Relaxed point defects in MgCd3O4 (Pmn21)

Each is one defect in a periodic cell, named by the atoms that it adds and removes. Nearby atoms may have rearranged, and its site needn't be the most stable one. Unless it was free, the lattice is the bulk crystal's, which may come from another functional.

One O vacancy (Cd24Mg8O31, charge +2), relaxed in r2SCAN:
63
Lattice="7.0576 6.1193 -5.567 7.0576 -6.1193 -5.567 -7.0576 6.1193 -5.567" pbc="T T T"
O 7.039 5.043 -14.744
Cd 8.828 4.078 -13.966
Cd 5.25 4.148 -13.894
O 10.589 1.107 -11.97
O 3.532 7.154 -11.992
O 3.532 1.043 -11.77
O 7.071 0.818 -11.72
O 1.622 4.205 -11.695
O 5.439 4.204 -11.696
O 8.707 4.168 -11.735
O 1.597 10.224 -11.684
Cd 1.672 2.094 -11.215
Cd 5.391 2.093 -11.215
Cd 1.773 8.093 -11.161
Cd 8.8 2.018 -11.147
Cd 3.53 5.148 -11.116
Mg 7.087 5.098 -11.124
Mg -0.005 11.208 -11.121
O 7.076 -1.077 -9.176
O -0.018 5.067 -9.182
O 7.077 5.067 -9.182
O 3.529 -0.861 -8.966
O 10.587 -0.81 -8.986
Mg 3.53 1.036 -8.99
O 1.878 1.983 -8.951
O 5.182 1.984 -8.951
O -1.893 1.982 -8.939
O 8.953 1.982 -8.938
O 3.529 5.3 -8.91
O 1.888 8.08 -8.95
O -1.916 8.093 -8.85
Cd 5.287 -2.04 -8.398
Cd -0.003 0.974 -8.403
Cd 7.063 0.973 -8.404
Mg 10.588 1.049 -8.373
Cd 1.775 4.103 -8.396
Cd 5.284 4.103 -8.397
Cd 0.029 7.078 -8.351
Cd 8.865 -1.971 -8.327
Cd -1.743 4.074 -8.322
Cd 8.801 4.074 -8.32
Mg 3.53 7.176 -8.349
Mg -3.527 7.156 -8.208
O 7.05 -5.299 -6.153
O 5.41 -1.949 -6.167
O 0.065 0.837 -6.179
O 6.998 0.837 -6.179
O 1.652 4.152 -6.166
O 5.412 4.153 -6.168
O -1.592 4.105 -6.119
Cd -3.526 5.01 -5.653
Cd 5.32 -4.099 -5.581
Mg 7.031 -1.021 -5.558
Cd -1.767 1.975 -5.594
Mg 0.009 5.088 -5.554
Cd 3.531 5.186 -5.624
Cd 3.53 -1.287 -5.416
Cd 1.504 2.182 -5.394
Cd 5.56 2.182 -5.394
O -1.886 1.961 -3.383
O 3.529 -0.815 -3.298
O 1.919 1.973 -3.282
Cd -0.027 0.959 -2.784

One Mg vacancy (Cd24Mg7O32, charge -2), relaxed in r2SCAN:
63
Lattice="7.0576 6.1193 -5.567 7.0576 -6.1193 -5.567 -7.0576 6.1193 -5.567" pbc="T T T"
O 7.055 5.038 -14.717
Cd 5.23 4.122 -13.922
Cd 8.88 4.123 -13.922
O 3.533 1.012 -11.963
O 10.581 1.012 -11.962
O 3.558 7.207 -11.967
O 1.909 3.997 -11.762
O 7.056 0.902 -11.694
O 5.46 4.171 -11.724
O 8.659 4.172 -11.723
O 1.649 10.281 -11.675
Cd 5.267 2.059 -11.186
Cd 8.845 2.059 -11.185
Cd 1.733 1.985 -11.14
Mg 7.059 5.076 -11.102
Cd 3.556 5.174 -11.143
Cd 1.754 8.117 -11.13
Mg -0.001 11.158 -11.099
O 7.057 -1.082 -9.33
O 7.056 5.043 -9.153
O 5.129 1.978 -8.974
O 8.981 1.977 -8.973
O 3.561 -0.815 -8.945
O 10.55 -0.817 -8.944
O -1.893 1.928 -8.919
O 1.887 1.928 -8.915
O 3.586 5.304 -8.927
O -1.937 8.116 -8.912
O 1.935 8.117 -8.911
O -0.003 5.093 -8.696
Cd 7.055 0.936 -8.463
Cd -1.817 4.08 -8.476
Cd 1.812 4.08 -8.478
Cd -0.003 0.969 -8.352
Cd -0.002 7.172 -8.393
Cd 5.35 -1.996 -8.32
Cd 8.76 -1.996 -8.315
Mg 3.536 1.039 -8.345
Mg 10.575 1.038 -8.346
Cd 5.294 4.053 -8.314
Cd 8.819 4.053 -8.313
Mg 3.555 7.166 -8.33
O 3.503 1.087 -6.398
O 7.058 1.112 -6.333
O 5.152 -2.12 -6.197
O -1.657 4.122 -6.197
O 1.656 4.123 -6.199
O 7.057 -5.348 -6.148
O 0.001 0.814 -6.138
O 5.407 4.162 -6.109
Mg 0 5.087 -5.756
Cd 5.322 -4.132 -5.577
Cd 3.506 -0.945 -5.574
Cd 5.306 1.999 -5.564
Cd -1.725 2.051 -5.575
Cd 1.727 2.052 -5.576
Cd -3.496 5.111 -5.585
Cd 3.494 5.111 -5.583
O 3.468 -0.816 -3.359
O -1.878 1.969 -3.368
O 1.874 1.97 -3.368
Cd -0.001 0.971 -2.795
Mg 3.5 1.048 -2.764

One interstitial Mg atom (Cd24Mg9O32, charge +2), loosely relaxed in r2SCAN:
65
Lattice="7.0576 6.1193 -5.567 7.0576 -6.1193 -5.567 -7.0576 6.1193 -5.567" pbc="T T T"
O 7.258 5.163 -14.836
Cd 5.401 4.151 -13.933
Mg 3.55 7.208 -13.912
Cd 8.862 3.991 -13.776
O 10.605 1.082 -11.954
O 3.568 7.323 -11.957
O 1.67 4.464 -11.876
O 3.319 0.934 -11.759
O 7.034 0.815 -11.741
O 5.451 4.13 -11.705
O 8.721 4.124 -11.607
O 1.694 10.481 -11.586
Cd 1.716 2.446 -11.397
Cd 5.246 1.981 -11.18
Cd 3.616 5.266 -11.189
Cd 8.794 1.976 -11.097
Cd 1.76 8.247 -11.144
Mg 7.077 5.034 -11.033
Mg 1.818 0.025 -10.264
O 6.997 -1.028 -9.222
O 3.369 -0.786 -9.164
O 0.104 5.043 -9.244
O 1.868 1.78 -9.145
O 7.052 5.075 -9.07
O 5.147 1.944 -8.964
O -1.886 1.955 -9.025
O 3.503 5.272 -8.969
O 10.698 -0.785 -8.946
O 8.949 1.998 -8.88
O 1.904 8.079 -8.938
O -1.912 8.111 -8.79
Cd 8.867 -1.9 -8.522
Cd -1.671 4.051 -8.52
Cd 5.197 -1.947 -8.386
Cd 7.046 1.008 -8.357
Cd 1.814 3.972 -8.401
Cd 5.231 4.051 -8.414
Cd 0.019 7.066 -8.388
Mg 3.56 1.033 -8.326
Cd 8.845 4.104 -8.302
Mg 3.521 7.138 -8.337
Cd -0.092 1.035 -8.238
Mg -3.551 7.169 -8.198
O 3.499 0.987 -6.388
O -1.375 3.981 -6.296
O 5.45 -1.929 -6.171
O 1.698 4.081 -6.178
O 5.32 4.062 -6.181
O 0.052 0.774 -6.084
O 7.035 0.978 -6.134
O 7.254 -5.326 -6.009
Cd -3.19 4.903 -5.87
Cd 5.372 -4.093 -5.662
Mg 6.885 4.98 -5.661
Mg 7.06 -0.904 -5.616
Mg 0.091 5.063 -5.605
Cd 3.516 5.171 -5.6
Cd 3.55 -1.01 -5.465
Cd -1.677 1.966 -5.461
Cd 1.78 1.995 -5.475
Cd 5.214 1.987 -5.466
O -1.882 2.001 -3.259
O 3.579 -0.825 -3.225
O 1.903 2.022 -3.234
Cd 0.016 0.997 -2.725

One interstitial Cd atom (Cd25Mg8O32, charge +2), loosely relaxed in r2SCAN:
65
Lattice="7.0576 6.1193 -5.567 7.0576 -6.1193 -5.567 -7.0576 6.1193 -5.567" pbc="T T T"
O 7.191 5.073 -14.816
Cd 5.465 3.973 -14.224
Cd 8.883 4.034 -13.917
Mg 3.499 7.168 -13.859
O 3.563 1.171 -11.953
Cd 3.78 4.83 -11.966
O 5.663 3.965 -11.937
O 3.386 7.064 -11.856
O 1.666 10.502 -11.859
O 10.558 1.047 -11.784
O 7.078 0.757 -11.697
O 8.724 4.11 -11.71
O 1.648 4.238 -11.742
Cd 1.686 8.489 -11.335
Mg 7.088 5.046 -11.166
Cd 8.756 2.02 -11.053
Cd 1.748 2.067 -11.143
Cd 5.367 1.976 -11.048
Cd 2.044 6.002 -10.215
O 0.132 5.03 -9.231
O 6.991 5.047 -9.219
O 6.991 -1.03 -9.098
O 3.507 -0.839 -8.987
O -1.899 8.002 -9.038
O 1.901 7.989 -9.011
O 1.883 1.946 -8.937
O 10.638 -0.89 -8.764
O -1.909 1.965 -8.807
O 5.162 1.974 -8.849
O 8.934 1.995 -8.825
O 3.419 5.286 -8.686
Cd 8.758 -2.092 -8.501
Cd 8.848 4.177 -8.504
Cd 5.208 -2.073 -8.406
Cd 0 0.943 -8.359
Mg 3.51 1.011 -8.359
Cd 7.054 0.989 -8.302
Cd -1.718 4.103 -8.336
Cd 5.235 4.112 -8.343
Cd -0.079 7.091 -8.295
Mg -3.518 7.162 -8.332
Cd 1.743 3.915 -8.08
Mg 3.563 7.19 -8.143
O 3.507 1.044 -6.414
O 7.034 -5.192 -6.157
O 5.323 -2.035 -6.187
O -0.058 0.796 -6.156
O -1.631 4.097 -6.121
O 5.457 4.149 -6.092
O 7.177 0.792 -6.047
O 1.638 4.089 -5.907
Mg 6.902 -1.139 -5.654
Cd 5.314 1.979 -5.681
Cd 3.51 -0.971 -5.575
Cd -1.823 1.964 -5.566
Cd -3.467 5.23 -5.628
Mg 7.076 5.182 -5.618
Cd 5.287 -4.097 -5.457
Cd 1.717 1.907 -5.529
Mg -0.029 5.037 -5.479
Cd 3.551 5.106 -5.507
O 3.61 -0.822 -3.363
O -1.936 1.929 -3.349
O 1.877 1.911 -3.323
Cd -0.043 0.958 -2.802

O in place of one Mg atom (Cd24Mg7O33, charge +2), loosely relaxed in r2SCAN:
64
Lattice="7.0576 6.1193 -5.567 7.0576 -6.1193 -5.567 -7.0576 6.1193 -5.567" pbc="T T T"
O 7.058 5.031 -14.736
Cd 5.249 4.132 -13.925
Cd 8.867 4.132 -13.924
O 3.581 7.183 -11.982
O 3.537 1.046 -11.938
O 10.582 1.043 -11.937
O 7.059 0.837 -11.713
O 1.859 4.061 -11.687
O 5.46 4.113 -11.721
O 8.658 4.113 -11.72
O 1.637 10.214 -11.702
Cd 1.715 1.967 -11.179
Cd 5.292 2.027 -11.11
Cd 8.828 2.026 -11.11
Mg 7.059 5.075 -11.127
Cd 3.632 5.17 -11.137
Cd 1.908 8.166 -11.093
Mg 0.002 11.145 -11.117
O 0.002 5.349 -10.929
O 0.001 5.29 -9.499
O 7.057 -1.107 -9.212
O 7.058 5.058 -9.179
O 3.563 -0.83 -8.978
O 10.552 -0.831 -8.976
O -1.878 1.963 -8.957
O 1.878 1.964 -8.957
O 5.192 1.946 -8.86
O 8.924 1.946 -8.86
O 3.549 5.315 -8.925
O -1.919 8.101 -8.915
O 1.92 8.1 -8.914
Cd 7.058 0.928 -8.467
Cd -1.851 4.065 -8.481
Cd 1.851 4.065 -8.48
Cd 0.001 0.952 -8.37
Mg 3.515 1.031 -8.365
Mg 10.601 1.03 -8.365
Cd 5.299 4.096 -8.355
Cd 8.817 4.095 -8.355
Cd 5.292 -2.013 -8.298
Cd 8.823 -2.013 -8.297
Mg -3.555 7.18 -8.321
Mg 3.557 7.179 -8.321
Cd 0 7.317 -8.303
O 3.481 1.063 -6.415
O -1.603 4.17 -6.293
O 1.606 4.169 -6.292
O 7.06 -5.362 -6.191
O 0.002 0.822 -6.158
O 5.199 -2.061 -6.121
O 5.425 4.095 -6.135
O 7.06 0.564 -5.799
Cd 5.346 -4.154 -5.613
Cd 3.429 -0.949 -5.57
Cd -1.702 2.077 -5.596
Cd 1.707 2.077 -5.595
Cd -3.502 5.111 -5.623
Mg 0.001 5.07 -5.612
Cd 3.504 5.108 -5.621
Cd 5.156 2.046 -5.528
O 3.509 -0.803 -3.357
O -1.891 2.003 -3.382
O 1.891 2.003 -3.381
Cd 0 0.989 -2.847

O in place of one Mg atom (Cd24Mg7O33, charge -2), loosely relaxed in r2SCAN:
64
Lattice="7.0576 6.1193 -5.567 7.0576 -6.1193 -5.567 -7.0576 6.1193 -5.567" pbc="T T T"
O 7.077 5.068 -14.701
Cd 5.252 4.102 -13.976
Cd 8.919 4.137 -13.958
Mg 3.56 7.175 -13.893
O 10.582 0.967 -11.996
O 3.591 7.192 -11.955
O 3.54 1.087 -11.938
O 1.825 4.061 -11.756
O 5.469 4.194 -11.779
O 8.685 4.2 -11.754
O 7.077 1.004 -11.601
O 1.665 10.266 -11.624
Cd 1.706 2.03 -11.179
Cd 8.913 2.096 -11.19
Cd 3.556 5.146 -11.187
Cd 5.267 2.115 -11.145
Mg 7.062 5.069 -11.116
Cd 1.78 8.094 -11.144
Mg 0.024 11.14 -11.079
O 7.093 -1.073 -9.46
O 7.053 5.015 -9.168
O 3.58 -0.793 -8.985
O 1.887 1.951 -8.956
O 9.05 2.001 -8.992
O 3.605 5.297 -8.97
O -1.928 8.096 -8.964
O 10.574 -0.801 -8.919
O -1.849 1.935 -8.92
O 5.13 2.008 -8.949
O 1.947 8.125 -8.921
Cd 7.092 0.954 -8.611
Cd -1.767 4.147 -8.591
Cd 5.383 -1.969 -8.509
Cd 1.844 4.087 -8.464
Mg 3.532 1.056 -8.37
Mg 3.562 7.153 -8.364
Cd 8.743 -1.942 -8.328
Cd 0.032 0.983 -8.304
Cd 8.791 4.032 -8.257
Cd 5.291 4.072 -8.267
Mg -3.554 7.2 -8.302
Cd 0.008 7.27 -8.321
O 0.056 5.167 -8.118
O 7.131 1.147 -6.478
O 4.989 -2.34 -6.36
O 3.489 1.102 -6.43
O 7.095 -5.39 -6.192
O -1.69 4.111 -6.207
O 1.733 4.094 -6.173
O 0.029 0.82 -6.099
O 5.437 4.125 -6.064
Mg 0.024 5.11 -5.979
Cd -3.487 5.152 -5.655
Cd 5.363 1.895 -5.628
Cd -1.712 2.065 -5.591
Cd 5.33 -4.323 -5.535
Cd 3.393 -0.844 -5.464
Cd 1.752 2.062 -5.528
Cd 3.525 5.081 -5.55
O 5.583 -1.408 -5.302
O -1.868 1.974 -3.364
O 1.878 2.007 -3.323
O 3.401 -0.793 -3.243
Cd 0.012 0.956 -2.838

O in place of one Mg atom (Cd24Mg7O33, charge -1, atomic moments summing to 0.9 μB), loosely relaxed in r2SCAN:
64
Lattice="7.0576 6.1193 -5.567 7.0576 -6.1193 -5.567 -7.0576 6.1193 -5.567" pbc="T T T"
O 7.049 5.076 -14.719
Cd 5.241 4.1 -13.95
Cd 8.854 4.097 -13.978
Mg 3.557 7.173 -13.901
O 3.551 1.044 -11.97
O 10.59 1.039 -11.975
O 3.599 7.183 -11.963
O 5.447 4.181 -11.752
O 8.684 4.159 -11.761
O 1.77 4.065 -11.742
O 7.066 0.991 -11.644
O 1.65 10.242 -11.649
Cd 1.748 2.026 -11.183
Cd 3.522 5.136 -11.186
Cd 1.765 8.065 -11.182
Cd 5.269 2.087 -11.145
Cd 8.863 2.059 -11.127
Mg 7.057 5.058 -11.134
Mg 0.019 11.144 -11.097
O 7.134 -1.042 -9.439
O 7.073 5.035 -9.186
O 1.89 1.959 -8.958
O 3.586 5.316 -8.965
O -1.912 8.103 -8.967
O 1.94 8.107 -8.954
O 3.534 -0.797 -8.926
O 10.581 -0.796 -8.935
O -1.867 1.971 -8.948
O 5.144 1.992 -8.941
O 9.019 2.003 -8.931
Cd 5.353 -1.959 -8.713
Cd 7.079 0.944 -8.506
Cd 1.835 4.095 -8.464
Mg 3.529 1.071 -8.356
Cd -1.819 4.097 -8.407
Cd 0.011 7.233 -8.354
Mg 3.551 7.167 -8.35
Cd 8.768 -1.957 -8.325
Cd 0.03 0.991 -8.332
Cd 5.29 4.086 -8.328
Cd 8.807 4.068 -8.281
Mg -3.526 7.183 -8.336
O 0.004 5.117 -8.099
O 7.083 0.996 -6.351
O 3.509 1.122 -6.416
O 5.214 -2.218 -6.337
O 7.12 -5.38 -6.192
O 1.744 4.118 -6.177
O 0.05 0.809 -6.126
O -1.707 4.096 -6.054
O 5.437 4.16 -6.122
Mg 0.03 5.113 -5.953
Cd 5.36 -4.335 -5.553
Cd -1.703 1.994 -5.563
Cd 5.36 1.98 -5.623
Cd 3.537 5.113 -5.565
Cd -3.545 5.154 -5.605
Cd 3.325 -0.818 -5.542
Cd 1.745 2.089 -5.54
O 5.671 -1.311 -5.37
O 3.471 -0.816 -3.353
O -1.86 1.989 -3.311
O 1.901 1.992 -3.339
Cd 0.036 0.963 -2.835

O in place of one Cd atom (Cd23Mg8O33, charge +2), loosely relaxed in r2SCAN:
64
Lattice="7.0576 6.1193 -5.567 7.0576 -6.1193 -5.567 -7.0576 6.1193 -5.567" pbc="T T T"
O 7.048 5.112 -14.743
Cd 5.301 4.05 -14.091
Cd 8.835 4.085 -13.968
O 3.526 7.112 -12.119
O 10.58 1.177 -11.978
O 3.553 1.062 -11.93
O 5.408 4.205 -11.888
O 8.667 4.189 -11.75
O 7.037 0.871 -11.738
O 1.656 4.124 -11.67
O 1.712 10.262 -11.724
Cd 5.306 2.12 -11.163
Cd 8.793 2.063 -11.187
Cd 3.555 5.137 -11.185
Mg 7.025 5.105 -11.181
Cd 1.782 8.13 -11.205
Cd 1.772 1.987 -11.102
Mg 0.009 5.05 -11.084
Mg 0.087 11.214 -11.125
O 10.327 -0.908 -9.359
O 7.005 5.042 -9.226
O 6.985 -1.012 -9.091
O 0.044 5.035 -9.111
O 3.517 -0.825 -8.975
O -1.905 1.951 -8.961
O 5.126 2.03 -8.954
O 8.887 2.001 -8.968
O 3.556 5.306 -8.978
O 1.885 8.083 -8.983
O 1.889 2 -8.851
O -1.929 8.063 -8.946
Mg 10.531 1.096 -8.496
Cd 1.864 4.107 -8.465
Mg 3.538 1.032 -8.36
Cd -1.779 4.074 -8.377
Cd 8.8 4.124 -8.382
Cd -0.007 7.116 -8.394
Mg 3.507 7.16 -8.352
Cd 8.645 -2.125 -8.287
Cd 5.212 -2.046 -8.32
Cd -0.018 1.009 -8.338
Cd 7.001 1.052 -8.336
Cd 5.254 4.137 -8.262
Mg -3.535 7.137 -8.312
O 3.564 1.005 -6.407
O 7.107 -5.294 -6.192
O 5.641 4.03 -6.159
O -1.5 4.128 -6.16
O 5.439 -2.01 -6.103
O 7.086 0.785 -6.137
O 0.022 0.9 -6.123
Cd 5.339 -4.161 -5.6
Cd 3.531 -1.042 -5.583
Cd -1.811 2.014 -5.613
Cd 5.325 1.994 -5.593
O 1.973 4.369 -5.618
Cd -3.435 5.117 -5.614
Cd 1.841 1.906 -5.519
Mg -0.038 5.203 -5.446
O 3.154 5.058 -5.252
O 3.529 -0.843 -3.365
O -1.927 1.972 -3.393
O 1.88 1.942 -3.338
Cd -0.051 0.951 -2.834

O in place of one Cd atom (Cd23Mg8O33, charge -2), loosely relaxed in r2SCAN:
64
Lattice="7.0576 6.1193 -5.567 7.0576 -6.1193 -5.567 -7.0576 6.1193 -5.567" pbc="T T T"
O 7.137 5.048 -14.743
Cd 5.303 4.094 -14.04
O 3.59 5.337 -13.861
Cd 8.854 4.043 -13.826
Mg 3.557 7.248 -13.816
O 10.646 1.378 -12.165
O 3.566 1.059 -11.945
O 3.548 7.432 -11.873
O 5.484 4.117 -11.764
O 1.615 4.156 -11.807
O 7.042 0.839 -11.734
O 1.72 10.348 -11.747
O 8.692 4.095 -11.623
Cd 3.557 5.223 -11.467
Cd 1.795 2.094 -11.21
Mg 0.035 5.079 -11.153
Cd 1.672 8.235 -11.176
Cd 8.889 1.864 -11.139
Cd 5.328 2.064 -11.125
Mg 7.053 5.04 -11.114
Mg 0.071 11.204 -11.13
O 0.066 5.067 -9.197
O 7.054 5.087 -9.172
O 3.571 5.357 -9.175
O 6.923 -1.008 -9.106
O 1.939 1.975 -8.971
O 1.867 8.1 -8.981
O 3.516 -0.849 -8.889
O -1.852 2.001 -8.88
O 5.135 2.021 -8.915
O 8.959 1.969 -8.908
O -1.894 8.067 -8.943
Cd 8.868 -1.952 -8.589
Cd 1.924 4.137 -8.504
Mg 3.556 7.198 -8.473
Cd 0.054 0.981 -8.409
Cd -1.709 4.135 -8.354
Cd 8.83 4.105 -8.389
Cd 0.008 7.099 -8.377
Cd 5.246 -2.081 -8.263
Mg 3.543 1.031 -8.347
Cd 7.028 1.033 -8.346
Cd 5.212 4.188 -8.301
Mg -3.507 7.152 -8.32
O 3.562 0.97 -6.399
O 1.281 3.795 -6.399
O 0.016 0.766 -6.201
O 5.677 4.051 -6.224
O 7.114 -5.275 -6.111
O 5.465 -2.001 -6.065
O 7.049 0.827 -6.143
O -1.601 4.241 -6.147
Cd 3.552 -1.077 -5.572
Cd -1.623 2.111 -5.633
Cd 5.275 2.073 -5.603
Cd 5.299 -4.179 -5.536
Cd 1.802 1.845 -5.512
Mg 0.048 5.121 -5.493
Cd -3.478 5.151 -5.536
O 2.044 4.65 -5.374
O 3.558 -0.83 -3.36
O -1.825 1.985 -3.444
O 1.906 1.942 -3.328
Cd -0.005 0.981 -2.752

O in place of one Cd atom (Cd23Mg8O33, charge +1, atomic moments summing to 0.9 μB), loosely relaxed in r2SCAN:
64
Lattice="7.0576 6.1193 -5.567 7.0576 -6.1193 -5.567 -7.0576 6.1193 -5.567" pbc="T T T"
O 7.06 5.116 -14.749
Cd 5.274 4.076 -14.144
Cd 8.838 4.089 -13.975
O 3.526 7.107 -12.115
O 10.557 1.221 -11.992
O 3.569 1.061 -11.931
O 5.416 4.217 -11.925
O 8.676 4.191 -11.759
O 7.032 0.863 -11.741
O 1.661 4.119 -11.661
O 1.752 10.275 -11.714
Cd 5.315 2.138 -11.175
Cd 8.758 2.074 -11.165
Cd 3.568 5.134 -11.177
Mg 7.032 5.105 -11.197
Cd 1.773 8.136 -11.216
Cd 1.784 1.977 -11.107
Mg 0.012 5.05 -11.085
Mg 0.105 11.201 -11.132
O 10.316 -0.912 -9.326
O 7.001 5.034 -9.247
O 6.975 -1.013 -9.083
O 0.042 5.032 -9.112
O 3.523 -0.818 -8.969
O -1.919 1.936 -8.963
O 5.118 2.033 -8.969
O 8.881 1.999 -8.954
O 3.554 5.313 -8.973
O 1.881 8.086 -8.987
O 1.887 2.001 -8.851
O -1.931 8.069 -8.938
Mg 10.517 1.079 -8.492
Cd 1.867 4.11 -8.465
Mg 3.539 1.04 -8.357
Cd -1.781 4.062 -8.383
Cd 8.788 4.128 -8.375
Cd -0.012 7.117 -8.395
Mg 3.503 7.166 -8.36
Cd 5.209 -2.05 -8.309
Cd 8.636 -2.131 -8.283
Cd -0.02 1.007 -8.342
Cd 6.985 1.054 -8.327
Mg -3.532 7.133 -8.309
Cd 5.258 4.131 -8.234
O 3.559 1.011 -6.407
O 7.118 -5.302 -6.199
O -1.478 4.122 -6.166
O 5.448 -2.016 -6.096
O 7.089 0.778 -6.129
O 0.029 0.901 -6.129
O 5.656 4.033 -6.135
Cd 5.351 -4.175 -5.604
Cd 3.538 -1.035 -5.58
Cd -1.809 2.01 -5.622
Cd 5.324 1.997 -5.593
O 1.93 4.35 -5.596
Cd -3.406 5.123 -5.612
Cd 1.842 1.93 -5.519
Mg -0.022 5.2 -5.44
O 3.126 5.051 -5.235
O 3.533 -0.847 -3.362
O -1.926 1.972 -3.401
O 1.879 1.931 -3.33
Cd -0.054 0.933 -2.845

O in place of one Cd atom (Cd23Mg8O33, charge -1, atomic moments summing to 0.9 μB), loosely relaxed in r2SCAN:
64
Lattice="7.0576 6.1193 -5.567 7.0576 -6.1193 -5.567 -7.0576 6.1193 -5.567" pbc="T T T"
O 7.134 5.071 -14.746
Cd 5.292 4.107 -14.085
Cd 8.871 4.07 -13.881
O 3.546 5.319 -13.891
Mg 3.522 7.242 -13.839
O 10.559 1.086 -12.077
O 3.559 1.066 -11.943
O 3.538 7.422 -11.892
O 5.509 4.155 -11.812
O 7.026 0.879 -11.736
O 1.631 4.134 -11.687
O 8.72 4.129 -11.67
O 1.725 10.33 -11.731
Cd 3.59 5.229 -11.463
Cd 1.781 2.038 -11.153
Cd 1.663 8.212 -11.164
Cd 8.858 1.945 -11.146
Cd 5.307 2.119 -11.144
Mg 0.01 5.05 -11.107
Mg 7.076 5.069 -11.141
Mg 0.074 11.201 -11.133
O 7.01 -1.045 -9.151
O 7.063 5.098 -9.195
O 3.596 5.343 -9.18
O 0.042 5.063 -9.142
O -1.902 8.075 -8.954
O 1.876 8.098 -8.961
O 3.557 -0.844 -8.927
O -1.893 1.981 -8.927
O 1.915 1.971 -8.897
O 5.145 2.019 -8.932
O 8.931 1.978 -8.919
Cd 1.928 4.126 -8.638
Cd 8.834 -1.986 -8.4
Cd -0.005 0.99 -8.403
Mg 3.557 1.027 -8.356
Cd 7.021 1.024 -8.356
Cd -1.757 4.099 -8.374
Cd 8.817 4.106 -8.374
Cd -0.005 7.126 -8.377
Mg 3.533 7.158 -8.431
Cd 5.278 -2.047 -8.276
Cd 5.243 4.185 -8.297
Mg -3.515 7.17 -8.32
O 3.588 0.961 -6.409
O 1.457 3.977 -6.299
O 0.017 0.83 -6.185
O 7.053 0.783 -6.154
O 5.664 4.049 -6.21
O -1.564 4.2 -6.166
O 7.101 -5.282 -6.129
O 5.458 -2.061 -6.071
Cd 5.234 -4.253 -5.585
Cd 3.576 -1.078 -5.56
Cd -1.674 2.094 -5.56
Cd 5.303 2.057 -5.61
Cd -3.457 5.138 -5.578
Cd 1.835 1.806 -5.537
Mg -0.011 5.184 -5.523
O 2.178 4.825 -5.449
O 3.538 -0.816 -3.355
O -1.858 1.985 -3.362
O 1.905 1.988 -3.365
Cd 0.004 0.983 -2.765

Mg in place of one O atom (Cd24Mg9O31, charge +2), relaxed in r2SCAN:
64
Lattice="7.0576 6.1193 -5.567 7.0576 -6.1193 -5.567 -7.0576 6.1193 -5.567" pbc="T T T"
O 7.342 5.227 -14.534
Cd 8.907 3.648 -14.12
Cd 5.39 4.206 -13.969
O 10.523 1.075 -12.028
O 3.66 7.19 -11.962
O 8.843 4.414 -11.919
O 5.523 4.292 -11.756
O 7.221 0.817 -11.737
O 1.655 4.241 -11.71
O 1.627 10.223 -11.61
O 3.573 1.077 -11.494
Cd 5.592 2.181 -11.316
Cd 1.739 8.021 -11.322
Cd 1.602 2.15 -11.221
Cd 8.871 2.189 -11.131
Mg -0.012 5.101 -11.104
Cd 3.589 5.14 -11.099
Mg 7.139 5.167 -11.118
Mg 0.05 11.211 -10.973
Mg 3.642 1.105 -9.409
O 0.084 4.882 -9.156
O 7.085 5.137 -9.172
O 7.023 -1.046 -9.127
O 5.253 2.06 -9.078
O -2.147 2.152 -9.071
O 1.926 7.779 -9.112
O 10.653 -0.777 -8.951
O 8.878 2.026 -8.906
O 3.6 5.13 -8.873
O 3.344 -0.763 -8.828
O 1.873 1.749 -8.831
O -1.847 8.124 -8.677
Cd -0.321 1.274 -8.633
Cd 8.875 -1.937 -8.379
Cd 0.014 6.942 -8.393
Mg 3.588 7.027 -8.401
Cd 5.211 -1.966 -8.348
Cd 6.997 0.986 -8.323
Mg 10.515 1.076 -8.346
Cd 8.824 4.138 -8.297
Cd -1.784 4.179 -8.308
Cd 1.855 3.949 -8.238
Cd 5.403 4.062 -8.204
Mg -3.491 7.231 -8.004
Mg 1.761 -0.003 -7.667
O 0.341 0.865 -6.376
O 5.344 -1.827 -6.127
O 6.902 0.871 -6.087
O -1.546 4.114 -6.09
O 6.962 -5.27 -6.008
O 1.706 4.027 -6.015
O 5.488 4.081 -5.947
Cd 5.177 -3.954 -5.728
Cd -1.543 1.956 -5.593
Cd -3.488 4.932 -5.622
Cd 3.566 5.176 -5.601
Mg 0.093 5.067 -5.51
Cd 3.633 -0.612 -5.408
Cd 5.074 1.947 -5.43
Cd 2.127 1.955 -5.368
O -1.889 1.993 -3.376
O 3.516 -0.721 -3.139
O 1.929 1.995 -3.092
Cd -0.011 1.021 -2.707
